Relaxed point defects in SnS2 (Fd-3m)

Each is one defect in a periodic cell, named by the atoms that it adds and removes. Nearby atoms may have rearranged, and its site needn't be the most stable one. Unless it was free, the lattice is the bulk crystal's, which may come from another functional.

Al in place of one Sn atom (AlS32Sn15, charge -1), loosely relaxed in r2SCAN:
48
Lattice="0 10.4399 0 -10.4399 0 0 0 0 10.4399" pbc="T T T"
S -7.964 0.007 0.008
S -10.43 2.47 0.003
S -2.631 5.273 0.032
S -5.161 7.806 0.03
Sn -2.553 7.882 0.026
S -10.424 0.005 2.47
Sn -0.021 2.549 2.547
S -7.879 2.555 2.548
S -2.602 2.652 2.637
S -5.188 5.242 2.575
Sn -2.605 5.229 2.598
S -0.039 5.162 2.631
S -7.786 7.832 2.639
Sn -5.208 7.826 2.597
S -2.631 7.807 2.604
Sn -7.881 10.412 2.552
S -5.267 10.392 2.626
Sn -2.603 2.608 5.213
S -0.037 2.636 5.159
Sn -10.438 5.218 5.212
S -2.579 5.188 5.18
Sn -7.827 7.832 5.213
S -5.247 7.854 5.179
S -7.803 10.398 5.163
Sn -5.222 10.435 5.207
S -2.639 0.041 5.274
S -5.183 2.574 5.253
S -7.858 5.252 5.251
S -10.392 7.799 5.271
S -5.154 0.051 7.789
S -7.801 2.631 7.831
Sn -5.224 2.617 7.834
S -2.646 2.596 7.788
Sn -7.82 5.208 7.833
S -10.385 5.281 7.794
S -7.836 7.785 7.789
Sn -2.539 0.015 7.887
S -5.239 5.198 7.856
Sn -10.416 7.895 7.882
S -2.559 7.872 7.886
S -10.436 10.438 7.958
Sn -7.885 2.553 10.408
S -5.276 2.639 10.402
S -7.797 5.161 10.4
Sn -5.214 5.223 10.435
S -0.007 7.966 10.427
Al -10.436 10.439 10.434
S -2.468 10.427 10.432

Al in place of one Sn atom (AlS32Sn15, charge +1), loosely relaxed in r2SCAN:
48
Lattice="0 10.4399 0 -10.4399 0 0 0 0 10.4399" pbc="T T T"
S -7.914 0.019 0.027
Sn -5.199 5.259 0
S -2.617 5.288 0.066
S -5.046 7.876 0.09
Sn -2.44 7.844 0.161
S -2.135 0.048 0.643
S -0.663 10.386 2.137
Sn -0.186 2.588 2.444
Sn -7.572 10.406 2.525
S -8.031 2.438 2.558
S -2.738 2.699 2.622
S -0.062 5.148 2.619
S -5.235 5.259 2.59
Sn -5.192 7.797 2.629
S -7.814 7.893 2.615
S -5.124 10.421 2.644
Sn -2.649 5.216 2.653
S -2.617 7.733 2.714
S -2.646 0.037 5.123
S -0.095 2.564 5.057
S -7.831 10.402 5.11
Sn -5.246 0.007 5.244
Sn -2.632 2.651 5.198
Sn -10.412 5.178 5.202
S -7.842 5.241 5.211
S -2.56 5.188 5.239
Sn -7.859 7.819 5.211
S -5.27 7.881 5.19
S -5.192 2.573 5.281
S -10.419 7.782 5.262
Sn -2.512 0.012 7.57
S -5.093 0.023 7.826
S -2.614 2.528 7.812
S -7.775 2.632 7.821
S -10.394 5.226 7.779
Sn -7.815 5.218 7.801
S -7.836 7.804 7.775
Sn -5.212 2.611 7.869
S -5.225 5.193 7.869
Sn -10.411 7.816 7.854
S -0.017 10.418 7.907
S -2.574 7.976 8.011
Al -10.278 10.437 10.272
S -10.392 2.455 10.36
Sn -7.859 2.62 10.393
S -5.264 2.654 10.43
S -7.781 5.21 10.381
S -10.357 7.969 10.386

Al in place of one Sn atom (AlS32Sn15, charge +3), relaxed in r2SCAN:
48
Lattice="0 10.4399 0 -10.4399 0 0 0 0 10.4399" pbc="T T T"
S -2.655 5.044 0.031
Sn -2.692 7.448 0.039
S -5.157 7.798 0.004
Sn -7.753 2.742 0.07
S -0.191 7.98 0.257
S -0.797 9.888 0.828
S -2.716 7.75 2.545
Sn -7.83 10.393 2.513
S -7.941 2.535 2.608
S -2.596 2.587 2.605
Sn -0.043 2.707 2.592
S -5.234 5.226 2.571
S -0.101 5.225 2.65
S -7.845 7.836 2.582
Sn -5.286 7.807 2.612
S -5.291 10.398 2.576
Sn -2.685 5.155 2.669
S -0.056 10.32 2.699
Sn -5.337 0.019 5.144
S -2.71 0.004 5.092
S -7.902 10.398 5.104
Sn -2.656 2.611 5.182
S -0.089 2.615 5.168
S -2.626 5.173 5.229
Sn -0.049 5.204 5.243
Sn -7.866 7.822 5.173
S -0.024 7.79 5.207
S -5.303 7.888 5.18
S -5.225 2.58 5.251
S -7.924 5.254 5.254
Sn -2.707 0 7.525
S -0.116 0.004 7.734
Sn -10.416 7.875 7.705
S -5.215 0.012 7.772
S -2.673 2.487 7.807
Sn -5.279 2.608 7.833
Sn -7.867 5.259 7.825
S -7.907 7.86 7.794
S -7.852 2.678 7.922
S -5.288 5.185 7.866
S -0.026 5.343 7.865
S -2.551 7.949 7.993
Al -9.913 0.631 9.774
S -7.835 0.108 10.372
S -5.237 2.634 10.429
S -10.365 2.713 10.434
Sn -5.258 5.187 10.434
S -7.801 5.276 10.418

Al in place of one Sn atom (AlS32Sn15, atomic moments summing to 0.7 μB), loosely relaxed in r2SCAN:
48
Lattice="0 10.4399 0 -10.4399 0 0 0 0 10.4399" pbc="T T T"
S -7.97 0.025 0.004
S -10.409 2.464 0.005
S -2.634 5.271 0.028
S -5.164 7.796 0.033
Sn -2.571 7.864 0.013
S -10.429 0.009 2.464
S -7.863 2.568 2.541
S -2.585 2.642 2.638
Sn -0.005 2.557 2.569
S -5.198 5.244 2.563
Sn -2.611 5.221 2.606
S -0.049 5.162 2.635
S -7.791 7.846 2.633
Sn -5.212 7.829 2.611
S -2.634 7.799 2.583
Sn -7.881 10.427 2.568
S -5.277 10.393 2.639
Sn -5.211 0 5.222
Sn -2.596 2.597 5.216
S -0.031 2.636 5.166
Sn -10.434 5.219 5.218
S -2.575 5.176 5.179
Sn -7.834 7.84 5.212
S -5.256 7.859 5.183
S -7.794 10.407 5.165
S -2.628 0.031 5.261
S -5.175 2.582 5.254
S -7.853 5.261 5.257
S -10.401 7.802 5.264
S -5.165 0.046 7.805
S -7.801 2.635 7.836
Sn -5.224 2.609 7.827
S -2.645 2.598 7.795
Sn -7.824 5.211 7.829
S -10.386 5.268 7.8
S -7.84 7.79 7.791
Sn -2.562 0.016 7.857
S -5.237 5.195 7.857
Sn -10.421 7.872 7.86
S -2.561 7.876 7.877
S -0.013 10.42 7.969
Al -10.433 0.001 10.437
Sn -7.857 2.577 10.406
S -5.264 2.631 10.405
S -7.8 5.171 10.407
Sn -5.217 5.214 10.431
S -0.018 7.977 10.424
S -2.457 10.416 10.422

Al in place of one Sn atom (AlS32Sn15, charge +2, atomic moments summing to 0.6 μB), loosely relaxed in r2SCAN:
48
Lattice="0 10.4399 0 -10.4399 0 0 0 0 10.4399" pbc="T T T"
S -10.365 2.723 -0.001
Sn -7.78 2.715 0.019
S -2.7 5 0.004
S -0.921 9.986 1.055
Sn -7.815 0.013 2.534
S -2.705 7.705 2.53
S -7.859 2.592 2.573
S -2.586 2.608 2.614
Sn -10.429 2.744 2.597
S -5.276 5.226 2.551
S -0.104 5.259 2.644
Sn -5.285 7.806 2.575
S -7.868 7.891 2.597
S -5.269 10.401 2.563
Sn -2.711 5.152 2.654
S -0.05 0.093 2.811
Sn -5.301 0.006 5.142
S -2.686 0.011 5.097
S -5.308 7.876 5.148
S -7.859 10.432 5.134
S -5.194 2.57 5.224
Sn -2.627 2.626 5.185
S -0.064 2.666 5.18
S -2.641 5.18 5.218
Sn -0.049 5.247 5.236
S -7.906 5.287 5.215
Sn -7.883 7.851 5.193
S -0.027 7.831 5.284
Sn -2.687 10.433 7.538
S -5.2 0.008 7.777
S -2.667 2.501 7.8
Sn -5.264 2.604 7.804
Sn -7.853 5.236 7.781
S -5.268 5.18 7.842
S -0.013 5.253 7.808
Sn -10.434 7.809 7.85
S -7.889 7.827 7.785
S -7.829 2.657 7.877
S -2.62 7.935 7.921
S -0.142 10.428 7.873
Al -10.046 0.557 9.968
S -7.893 0.1 10.397
S -5.259 2.621 10.392
Sn -5.272 5.189 10.414
S -7.808 5.262 10.379
Sn -2.637 7.424 10.423
S -0.15 7.669 10.423
S -5.131 7.811 10.427

As in place of one S atom (AsS31Sn16, charge -1), relaxed in r2SCAN:
48
Lattice="0 10.4399 0 -10.4399 0 0 0 0 10.4399" pbc="T T T"
Sn -10.422 0.017 0.013
Sn -7.841 2.597 0.047
S -2.64 5.262 0.016
S -5.177 7.799 0.019
Sn -7.834 0.056 2.599
Sn -10.383 2.605 2.597
S -2.53 2.653 2.646
S -5.194 5.247 2.558
Sn -2.605 5.229 2.601
Sn -5.212 7.836 2.603
S -2.641 7.8 2.568
S -7.787 7.909 2.646
S -0.017 10.421 2.561
As -7.74 2.698 2.686
S -0.063 5.249 2.654
S -5.19 10.378 2.653
S -5.176 2.559 5.247
Sn -2.601 2.61 5.221
S -0.066 2.659 5.237
S -2.608 5.19 5.183
Sn -0.027 5.224 5.215
S -7.879 5.263 5.246
Sn -7.829 7.838 5.221
S -5.25 7.829 5.184
S -7.782 10.373 5.239
Sn -5.216 10.411 5.213
S -2.635 0.029 5.257
S -10.41 7.806 5.256
S -5.18 0.022 7.794
Sn -2.604 0.003 7.83
Sn -5.216 2.607 7.83
S -2.648 2.586 7.786
Sn -7.835 5.224 7.828
S -5.252 5.19 7.831
S -10.42 5.259 7.796
Sn -10.437 7.835 7.829
S -7.853 7.792 7.785
S -7.793 2.646 7.9
S -2.58 7.859 7.857
S -0.033 10.405 7.856
S -0.01 2.568 10.419
S -5.209 2.651 10.37
S -7.788 5.23 10.369
Sn -5.222 5.218 10.411
Sn -2.606 7.833 10.431
S -0.041 7.86 10.396
S -7.871 10.429 10.42
S -2.58 10.399 10.396

As in place of one S atom (AsS31Sn16, charge +1), relaxed in r2SCAN:
48
Lattice="0 10.4399 0 -10.4399 0 0 0 0 10.4399" pbc="T T T"
Sn -5.191 5.166 0.037
S -2.646 5.291 0.048
Sn -2.678 7.858 0.011
S -0.104 7.866 0.045
S -5.247 7.751 0.081
S -7.89 10.167 0.076
S -7.828 5.204 0.301
As -7.741 3.632 2.003
Sn -10.347 2.882 2.419
S -10.32 0.202 2.582
S -2.458 2.703 2.551
S -5.122 5.213 2.637
Sn -5.232 7.793 2.644
S -2.714 7.904 2.604
S -5.436 10.436 2.614
Sn -2.605 5.305 2.653
S -0.128 5.469 2.664
Sn -7.924 10.056 2.662
S -7.829 7.627 2.764
Sn -2.526 2.583 5.121
S -10.391 2.711 5.063
Sn -5.231 0.013 5.207
S -2.645 0.017 5.183
S -5.155 2.58 5.201
S -2.598 5.167 5.232
Sn -0.044 5.239 5.247
S -5.239 7.862 5.217
S -7.821 10.348 5.208
S -7.878 5.193 5.338
S -10.37 7.789 5.343
Sn -7.791 7.756 5.38
S -2.566 2.574 7.7
S -5.174 0.057 7.765
Sn -5.113 2.643 7.77
Sn -2.597 10.429 7.777
S -7.75 2.548 7.86
Sn -7.915 5.108 7.885
S -5.347 5.211 7.915
S -0.011 5.204 7.859
S -7.889 7.698 7.937
Sn -0.041 7.792 7.908
S -2.616 7.856 7.871
S -0.026 10.353 7.856
Sn -7.701 2.158 10.304
S -10.359 2.487 10.269
S -5.129 2.59 10.313
S -2.641 10.42 10.38
Sn -0.093 10.427 10.429

As in place of one S atom (AsS31Sn16, charge +3), loosely relaxed in r2SCAN:
48
Lattice="0 10.4399 0 -10.4399 0 0 0 0 10.4399" pbc="T T T"
S -5.251 7.844 0.007
Sn -2.653 7.878 0.006
S -0.025 7.885 0.04
Sn -0.075 10.402 0.022
S -10.32 2.55 0.097
S -2.663 5.321 0.052
S -7.584 0.298 0.191
As -6.757 1.291 2.127
S -5.289 5.292 2.542
S -4.999 0.015 2.643
S -0.309 0.117 2.62
S -2.797 2.731 2.603
Sn -0.368 2.773 2.551
Sn -2.716 5.349 2.63
S -0.081 5.269 2.591
Sn -5.32 7.833 2.56
S -2.724 7.89 2.582
S -7.916 7.848 2.753
Sn -8.458 10.17 3.262
S -10.435 2.664 5.023
S -5.205 2.553 5.185
Sn -2.627 2.619 5.207
S -7.856 5.225 5.21
S -2.588 5.183 5.19
Sn -0.011 5.271 5.188
S -5.215 7.865 5.152
S -2.597 0.052 5.272
S -10.336 7.832 5.306
Sn -5.163 10.412 5.317
Sn -7.75 7.717 5.394
S -7.809 10.3 5.581
S -7.799 2.667 7.576
Sn -5.128 2.684 7.729
S -5.141 0.086 7.833
Sn -2.553 0.057 7.847
S -2.559 2.639 7.751
S -10.409 5.248 7.769
Sn -7.841 5.241 7.779
S -5.27 5.244 7.799
S -10.378 0.001 7.939
S -7.845 7.766 7.923
Sn 0.001 7.833 7.884
S -2.565 7.918 7.886
Sn -7.806 2.685 9.979
S -5.241 2.714 10.267
S -2.596 0.025 10.421
S -7.84 5.123 10.405
Sn -5.227 5.275 10.381

As in place of one S atom (AsS31Sn16, atomic moments summing to 0.6 μB), relaxed in r2SCAN:
48
Lattice="0 10.4399 0 -10.4399 0 0 0 0 10.4399" pbc="T T T"
Sn -10.412 0.027 0.038
S -7.837 0.045 0.033
S -10.394 2.603 0.033
S -2.63 5.269 0.017
S -5.17 7.81 0.016
Sn -2.592 7.848 0.002
S -5.21 5.229 2.531
S -10.417 0.022 2.597
As -7.81 2.629 2.613
S -2.572 2.642 2.636
Sn -2.628 5.227 2.599
Sn -5.213 7.812 2.598
S -2.648 7.791 2.577
S -7.798 7.868 2.637
Sn -0.023 2.637 2.654
S -0.081 5.24 2.666
Sn -7.802 10.417 2.654
S -5.2 10.358 2.667
S -5.21 2.536 5.219
Sn -2.632 2.609 5.215
S -0.089 2.665 5.241
S -7.904 5.231 5.22
S -2.634 5.186 5.18
Sn -0.058 5.245 5.235
Sn -7.831 7.808 5.215
S -5.254 7.805 5.179
S -7.774 10.35 5.24
Sn -5.195 10.382 5.235
S -2.623 0.031 5.27
S -10.409 7.817 5.269
S -5.167 0.028 7.806
Sn -2.586 0.014 7.847
S -7.798 2.64 7.839
Sn -5.212 2.609 7.799
S -2.65 2.596 7.781
Sn -7.831 5.227 7.8
S -5.252 5.188 7.805
S -10.412 5.272 7.806
S -7.843 7.788 7.78
Sn -10.425 7.853 7.846
S -2.564 7.876 7.869
S -0.01 10.429 7.889
S -5.217 2.659 10.347
S -7.781 5.223 10.348
Sn -7.799 2.641 10.373
Sn -5.201 5.239 10.384
S -0.017 7.881 10.419
S -2.559 10.422 10.42

As in place of one S atom (AsS31Sn16, charge +2, atomic moments summing to 0.6 μB), loosely relaxed in r2SCAN:
48
Lattice="0 10.4399 0 -10.4399 0 0 0 0 10.4399" pbc="T T T"
Sn -7.582 2.382 0.043
S -2.568 5.294 0.018
S -5.123 7.853 0.031
Sn -2.569 7.878 0.046
S -0.009 7.877 0.007
S -10.3 2.559 0.102
S -7.691 5.575 0.052
S -7.81 10.364 0.154
As -7.703 4.311 1.891
S -5.259 5.15 2.492
S -10.355 0.074 2.61
S -2.782 2.572 2.64
Sn -0.353 2.596 2.55
Sn -2.671 5.237 2.639
S -0.135 5.153 2.611
Sn -5.238 7.799 2.588
S -2.695 7.829 2.636
S -7.847 7.661 2.702
Sn -7.882 10.094 2.707
S -5.373 10.415 2.651
S -0.018 2.604 5.064
S -5.238 2.54 5.246
Sn -2.649 2.56 5.221
S -2.597 5.128 5.234
Sn -0.041 5.181 5.243
S -5.268 7.802 5.164
S -7.826 10.35 5.222
Sn -5.228 10.393 5.249
S -2.655 10.436 5.233
S -7.89 5.151 5.261
S -10.389 7.744 5.265
Sn -7.823 7.737 5.307
S -5.176 0.006 7.808
Sn -5.16 2.586 7.791
S -2.585 2.556 7.757
Sn -7.88 5.141 7.804
S -10.433 5.197 7.828
S -5.292 5.186 7.768
S -7.866 7.736 7.848
Sn -2.583 10.413 7.821
S -2.569 7.849 7.894
Sn -0.013 7.796 7.852
S -10.426 10.387 7.858
S -7.792 2.591 8.013
S -5.056 2.666 10.316
Sn -5.065 5.281 10.285
S -2.545 0 10.422
Sn -0.001 10.438 10.404

Co in place of one Sn atom (CoS32Sn15, charge -1), relaxed in r2SCAN:
48
Lattice="0 10.4399 0 -10.4399 0 0 0 0 10.4399" pbc="T T T"
S -2.624 5.29 0.033
S -5.144 7.809 0.035
Sn -2.533 7.9 0.023
S 0 10.437 2.325
Sn -0.026 2.542 2.542
S -7.874 2.558 2.549
Sn -7.895 10.407 2.542
S -2.62 2.646 2.647
S -5.191 5.247 2.574
Sn -2.608 5.219 2.601
S -0.04 5.155 2.625
S -7.786 7.813 2.646
Sn -5.214 7.829 2.602
S -2.639 7.793 2.609
S -5.282 10.398 2.628
S -5.183 2.575 5.246
Sn -2.603 2.612 5.214
S -0.035 2.622 5.152
Sn -10.438 5.214 5.216
S -2.576 5.192 5.184
S -7.86 5.252 5.244
Sn -7.82 7.832 5.212
S -5.241 7.859 5.185
S -7.81 10.399 5.151
Sn -5.217 10.436 5.217
S -2.626 0.045 5.276
S -10.388 7.806 5.28
S -5.153 0.04 7.807
S -7.793 2.643 7.818
Sn -5.219 2.608 7.83
S -2.646 2.625 7.78
Sn -7.826 5.217 7.828
S -10.394 5.281 7.805
S -7.812 7.79 7.779
Sn -2.541 0.031 7.887
S -5.242 5.192 7.858
Sn -10.407 7.894 7.891
S -2.559 7.879 7.879
S -10.435 -0.001 8.111
Co -10.436 0 10.438
S -2.321 0.008 10.432
S -0.001 2.325 10.438
Sn -7.893 2.54 10.405
S -5.283 2.623 10.396
S -7.809 5.15 10.395
Sn -5.217 5.215 10.436
S -10.426 8.115 10.435
S -8.111 10.433 10.438

Co in place of one Sn atom (CoS32Sn15, charge +1), relaxed in r2SCAN:
48
Lattice="0 10.4399 0 -10.4399 0 0 0 0 10.4399" pbc="T T T"
S -8.091 10.43 0.038
S -2.608 5.271 0.065
Sn -2.459 7.814 0.138
S -5.065 7.853 0.082
S -2.055 0.058 0.602
S -0.626 10.381 2.051
Sn -0.149 2.617 2.457
Sn -7.576 10.419 2.504
S -8 2.468 2.573
S -2.718 2.701 2.634
S -5.235 5.241 2.586
S -0.061 5.161 2.6
Sn -5.2 7.782 2.624
S -7.806 7.886 2.626
S -5.125 10.409 2.617
Sn -2.651 5.22 2.655
S -2.627 7.734 2.704
S -2.617 0.048 5.119
S -0.085 2.58 5.067
S -7.806 10.41 5.086
Sn -5.226 0.001 5.225
Sn -2.625 2.665 5.207
Sn -10.429 5.195 5.199
S -2.574 5.204 5.24
S -7.86 5.251 5.225
Sn -7.837 7.829 5.214
S -5.249 7.875 5.184
S -5.183 2.568 5.257
S -10.404 7.805 5.273
Sn -2.499 0.01 7.572
S -5.078 0.019 7.803
S -2.621 2.544 7.803
S -7.775 2.626 7.814
Sn -5.212 2.606 7.848
Sn -7.812 5.216 7.815
S -10.392 5.261 7.78
S -7.814 7.805 7.77
S -5.223 5.187 7.869
Sn -10.397 7.857 7.864
S -2.585 7.959 7.996
S -0.036 0.003 8.086
S -10.396 2.32 10.365
Sn -7.866 2.576 10.391
S -5.274 2.627 10.415
S -7.79 5.173 10.392
Sn -5.206 5.234 10.437
S -10.366 8.109 10.391
Co -10.36 10.435 10.357

Co in place of one Sn atom (CoS32Sn15, charge +3), relaxed in r2SCAN:
48
Lattice="0 10.4399 0 -10.4399 0 0 0 0 10.4399" pbc="T T T"
S -2.613 5.222 0.033
S -8.187 0.051 0.137
Sn -2.479 7.726 0.093
S -5.071 7.839 0.082
S -2.006 0.11 0.625
S -0.617 10.309 2.038
Sn -0.121 2.686 2.473
S -7.986 2.436 2.566
S -2.682 2.669 2.609
S -5.223 5.233 2.567
Sn -2.641 5.21 2.639
S -0.042 5.196 2.581
Sn -5.183 7.777 2.641
S -7.808 7.885 2.64
Sn -7.534 10.388 2.617
S -5.095 10.409 2.608
S -2.602 7.75 2.653
S -2.596 0.049 5.102
S -0.073 2.599 5.058
S -7.791 10.416 5.14
S -5.178 2.561 5.242
Sn -2.623 2.667 5.191
Sn -10.416 5.215 5.189
S -2.556 5.21 5.216
S -7.845 5.26 5.22
Sn -7.832 7.832 5.233
S -5.25 7.869 5.202
Sn -5.197 10.435 5.224
S -10.401 7.82 5.259
Sn -2.579 0.043 7.552
S -5.114 0.026 7.812
S -7.79 2.63 7.838
Sn -5.213 2.621 7.828
S -2.613 2.563 7.797
S -10.405 5.244 7.784
Sn -7.824 5.22 7.799
Sn -10.411 7.81 7.826
S -7.83 7.822 7.795
S -5.244 5.199 7.857
S -2.596 7.984 7.986
S -0.1 10.399 8.147
S -10.393 2.309 10.368
S -5.29 2.62 10.412
Sn -7.844 2.667 10.387
S -7.816 5.203 10.395
Sn -5.213 5.225 10.424
S -10.384 8.068 10.382
Co -10.342 10.398 10.356

Co in place of one Sn atom (CoS32Sn15, atomic moments summing to 1 μB), loosely relaxed in r2SCAN:
48
Lattice="0 10.4399 0 -10.4399 0 0 0 0 10.4399" pbc="T T T"
S -2.311 0.019 0.015
S -2.628 5.294 0.035
S -5.161 7.828 0.049
Sn -2.575 7.894 0.045
S -8.115 10.436 0.014
S -10.427 10.414 2.334
S -7.908 2.546 2.523
Sn -0.057 2.541 2.541
S -2.628 2.628 2.64
S -0.041 5.147 2.605
Sn -2.61 5.21 2.602
S -5.193 5.251 2.571
S -7.794 7.818 2.648
Sn -5.217 7.832 2.621
S -2.639 7.794 2.608
Sn -7.867 10.398 2.582
S -5.272 10.405 2.634
S -0.041 2.616 5.142
S -5.183 2.568 5.249
Sn -2.607 2.613 5.214
Sn -10.43 5.209 5.198
S -7.855 5.244 5.226
S -2.567 5.189 5.182
Sn -7.82 7.822 5.216
S -5.242 7.856 5.202
S -7.809 10.391 5.169
Sn -5.208 10.431 5.232
S -2.615 0.047 5.288
S -10.389 7.81 5.261
S -5.143 0.046 7.825
S -7.793 2.644 7.823
Sn -5.208 2.615 7.83
S -2.627 2.63 7.788
Sn -7.829 5.221 7.807
S -10.402 5.274 7.796
S -7.814 7.798 7.785
Sn -10.394 7.87 7.849
Sn -2.538 0.059 7.889
S -5.248 5.197 7.86
S -2.542 7.909 7.907
S -10.41 10.429 8.097
S -0.016 2.315 10.416
Sn -7.891 2.578 10.386
S -5.291 2.631 10.397
S -7.824 5.164 10.379
Sn -5.222 5.226 10.435
S -10.433 8.117 10.416
Co -10.4 10.403 10.435

Co in place of one Sn atom (CoS32Sn15, charge +2, atomic moments summing to 0.9 μB), loosely relaxed in r2SCAN:
48
Lattice="0 10.4399 0 -10.4399 0 0 0 0 10.4399" pbc="T T T"
S -8.118 0.021 0.099
S -2.604 5.246 0.054
Sn -2.478 7.777 0.133
S -5.076 7.862 0.079
S -2.033 0.088 0.601
S -0.623 10.352 2.03
Sn -0.145 2.651 2.471
S -8.002 2.451 2.566
S -2.699 2.689 2.624
S -5.228 5.242 2.572
Sn -2.646 5.215 2.649
S -0.049 5.182 2.594
Sn -5.196 7.783 2.624
S -7.818 7.906 2.63
Sn -7.555 10.416 2.594
S -5.115 10.415 2.615
S -2.621 7.738 2.688
S -2.609 0.035 5.113
S -0.076 2.576 5.07
S -7.807 10.422 5.137
Sn -5.219 0.001 5.228
Sn -2.619 2.659 5.202
Sn -10.416 5.195 5.197
S -2.557 5.199 5.23
S -7.851 5.256 5.226
Sn -7.84 7.829 5.226
S -5.254 7.876 5.182
S -5.177 2.564 5.255
S -10.41 7.812 5.259
Sn -2.577 0.014 7.557
S -5.122 0.014 7.811
S -2.62 2.531 7.811
S -7.778 2.626 7.815
Sn -5.216 2.612 7.841
S -10.398 5.234 7.785
Sn -7.813 5.217 7.812
Sn -10.386 7.807 7.834
S -7.807 7.807 7.782
S -5.227 5.188 7.861
S -2.572 7.973 7.997
S -0.089 10.413 8.094
Co -10.326 10.431 10.328
S -10.386 2.347 10.358
Sn -7.847 2.627 10.383
S -5.272 2.625 10.411
S -7.796 5.198 10.398
Sn -5.204 5.239 10.426
S -10.37 8.078 10.37

Bi in place of one S atom (BiS31Sn16, charge -1), loosely relaxed in r2SCAN:
48
Lattice="0 10.4399 0 -10.4399 0 0 0 0 10.4399" pbc="T T T"
Sn -10.432 0.008 0.007
S -2.641 5.259 0.007
S -5.181 7.798 0.007
S -5.19 5.251 2.54
S -0.041 10.397 2.548
Sn -7.848 0.007 2.59
Sn -10.432 2.591 2.589
S -2.541 2.66 2.647
Sn -2.599 5.242 2.592
Sn -5.197 7.841 2.593
S -2.638 7.802 2.568
S -7.78 7.897 2.648
S -0.088 5.293 2.661
S -5.146 10.352 2.661
Bi -7.56 2.881 2.865
Sn -2.592 2.606 5.233
S -2.636 5.191 5.175
Sn -0.062 5.233 5.216
Sn -7.834 7.846 5.234
S -5.249 7.803 5.175
Sn -5.207 10.376 5.215
S -2.628 0.022 5.264
S -5.165 2.535 5.253
S -0.087 2.67 5.28
S -7.903 5.273 5.25
S -10.419 7.812 5.266
S -7.77 10.352 5.281
S -5.173 0.015 7.792
Sn -5.209 2.599 7.834
S -2.657 2.586 7.785
Sn -7.841 5.232 7.832
S -5.257 5.183 7.807
S -10.425 5.268 7.793
S -7.854 7.784 7.787
Sn -0.002 7.84 7.833
Sn -2.6 10.439 7.832
S -7.791 2.649 7.875
S -2.586 7.854 7.854
S -0.035 10.406 7.852
S -5.175 2.654 10.347
S -7.786 5.264 10.345
Sn -7.854 2.585 10.435
S -0.028 2.551 10.4
Sn -5.221 5.218 10.38
Sn -2.61 7.829 10.425
S -0.047 7.85 10.393
S -7.888 10.41 10.401
S -2.589 10.393 10.392

Bi in place of one S atom (BiS31Sn16, charge +1), loosely relaxed in r2SCAN:
48
Lattice="0 10.4399 0 -10.4399 0 0 0 0 10.4399" pbc="T T T"
Sn -7.749 2.409 0.016
S -10.43 2.459 0.01
S -5.136 7.791 0.031
Sn -2.592 7.82 -0.001
S -7.86 10.323 0.091
Bi -7.998 4.223 2.392
S -5.135 5.163 2.537
S -2.47 2.605 2.648
Sn -2.539 5.171 2.557
Sn -5.148 7.777 2.603
S -2.635 7.775 2.606
Sn -7.88 10.051 2.588
S -10.394 10.281 2.588
S -5.342 10.385 2.609
Sn -10.393 2.375 2.709
S -0.02 5.514 2.702
S -7.755 7.618 2.688
S -2.623 5.171 5.142
S -7.833 10.39 5.104
S -2.67 0.006 5.221
S -5.22 2.556 5.216
Sn -2.621 2.586 5.239
S -5.259 7.84 5.171
Sn -5.235 10.43 5.202
S -0.098 2.654 5.348
S -7.895 5.159 5.314
Sn -0.08 5.208 5.278
S -10.39 7.779 5.295
Sn -7.821 7.772 5.285
S -5.225 0.015 7.768
Sn -5.206 2.596 7.817
S -2.661 2.559 7.786
S -10.43 5.249 7.847
S -5.289 5.188 7.806
S -7.843 7.773 7.791
Sn -0.008 7.837 7.843
Sn -2.636 10.409 7.809
S -0.042 10.393 7.829
Sn -7.872 5.173 7.898
S -2.589 7.84 7.86
S -7.801 2.605 7.951
S -5.104 2.669 10.339
Sn -5.15 5.225 10.346
S -2.582 5.244 10.431
S -7.728 5.548 10.414
S -0.032 7.864 10.409
S -2.621 10.374 10.398
Sn -0.065 10.426 10.385

Bi in place of one S atom (BiS31Sn16, charge +3), relaxed in r2SCAN:
48
Lattice="0 10.4399 0 -10.4399 0 0 0 0 10.4399" pbc="T T T"
S -7.933 0.1 0.015
S -0.048 2.574 0.043
S -5.264 7.825 0.022
S -0.079 7.818 0
S -2.604 10.406 0.015
Sn -0.05 10.365 0.005
S -2.748 5.226 0.069
S -0.064 0.134 2.63
Sn -0.331 2.651 2.561
S -0.07 5.165 2.58
S -5.305 5.287 2.565
Sn -2.681 5.284 2.635
S -2.72 7.81 2.582
Sn -5.302 7.874 2.58
S -7.842 8.047 2.631
Sn -8 0.107 2.732
Bi -5.954 2.371 2.676
S -2.775 2.675 2.669
S -4.829 10.436 2.758
S -10.433 2.663 5.084
S -2.605 5.176 5.196
S -7.884 5.29 5.168
Sn -0.02 5.267 5.182
S -5.265 7.775 5.163
S -2.588 0.053 5.349
S -5.169 2.543 5.265
Sn -2.557 2.618 5.295
S -10.421 7.829 5.255
Sn -7.856 7.861 5.261
Sn -5.134 10.287 5.326
S -7.701 10.399 5.314
S -7.836 2.638 7.597
Sn -7.872 5.257 7.745
Sn -5.237 2.582 7.813
S -2.682 2.618 7.839
S -10.427 5.225 7.753
S -7.887 7.785 7.834
Sn -0.043 7.813 7.846
S -5.187 0.035 7.863
Sn -2.583 0.004 7.899
S -5.292 5.137 7.862
S -2.618 7.861 7.872
S -0.029 10.408 7.9
Sn -8.023 2.553 10.005
S -5.425 2.602 10.422
S -7.885 5.055 10.387
Sn -5.306 5.274 10.411
Sn -2.658 7.815 10.427
